Relaxed point defects in NaTh2TlCu12Al16O48 (F23)

Each is one defect in a periodic cell, named by the atoms that it adds and removes. Nearby atoms may have rearranged, and its site needn't be the most stable one. Unless it was free, the lattice is the bulk crystal's, which may come from another functional.

One O vacancy (Al16Cu12NaO47Th2Tl), relaxed in r2SCAN:
79
Lattice="7.143 0 -7.143 -7.143 -7.143 0 0 7.143 -7.143" pbc="T T T"
O 3.555 2.317 -12.914
O 3.575 4.796 -12.899
Al 5.427 5.376 -12.58
Al 1.732 1.756 -12.54
O 0.033 -1.257 -12.069
O -0.017 1.27 -12.063
O 1.349 3.558 -11.957
O 5.792 3.573 -11.989
Tl 3.582 3.535 -10.81
Cu -3.569 -0.036 -10.664
Cu 0.047 0.024 -10.737
Cu 3.57 0.012 -10.706
O 2.3 1.367 -10.727
O 4.824 1.385 -10.733
O 4.811 5.706 -10.673
O 2.341 5.693 -10.635
O 5.826 3.596 -9.47
O 1.283 3.61 -9.441
O 0.093 -1.219 -9.336
O 0.007 1.263 -9.323
Al -1.572 -1.788 -9.036
Al 1.827 1.851 -8.955
Al 1.829 -1.78 -8.914
Al -1.789 1.772 -8.903
Al 5.352 1.812 -8.911
Al 1.541 5.435 -8.947
O 3.555 2.597 -8.673
O -4.886 -0.053 -8.43
O -2.192 -0.108 -8.419
O 2.211 0.014 -8.388
O 4.84 0.077 -8.398
O -1.299 -4.908 -7.155
Cu -0.04 -3.581 -7.155
O -1.331 -2.204 -7.204
Cu 0.065 3.552 -7.166
O 1.591 4.843 -7.228
O -1.21 4.983 -7.152
Na -0.06 -7.085 -7.123
O 1.235 -4.91 -7.146
O 1.229 -2.185 -7.139
Cu -3.567 -0.03 -7.146
Th 0.026 0.027 -7.128
Cu 3.557 0.002 -7.106
O -1.279 2.088 -7.15
O 1.333 2.074 -7.142
Cu -3.574 3.555 -7.129
Cu 3.392 3.648 -7.065
O -4.91 0.027 -5.899
O -2.178 -0.013 -5.887
O 2.177 -0.064 -5.838
O 4.897 -0.025 -5.849
O -3.554 -4.887 -5.655
O -3.56 -2.279 -5.645
Al -1.773 -5.427 -5.411
Al -5.36 -1.709 -5.424
Al -1.806 1.809 -5.369
Al 1.833 1.753 -5.355
Al -1.806 -1.782 -5.341
Al 1.795 -1.841 -5.317
O -0.013 -1.257 -4.962
O 0.008 1.265 -4.973
O -5.739 -3.578 -4.852
O -1.395 -3.575 -4.834
Th -3.564 -3.586 -3.57
Cu -0.036 -3.583 -3.572
O -4.815 -1.376 -3.553
Cu -0.05 0.035 -3.588
Cu 0.03 3.56 -3.602
O -4.838 -5.798 -3.536
O -2.311 -5.796 -3.526
O -2.319 -1.37 -3.533
O -5.735 -3.573 -2.334
O -1.419 -3.575 -2.317
O -0.093 -1.191 -2.231
O -0.025 1.292 -2.25
Al -5.422 -5.43 -1.727
Al -1.777 -1.693 -1.678
O -3.586 -4.853 -1.364
O -3.569 -2.324 -1.357
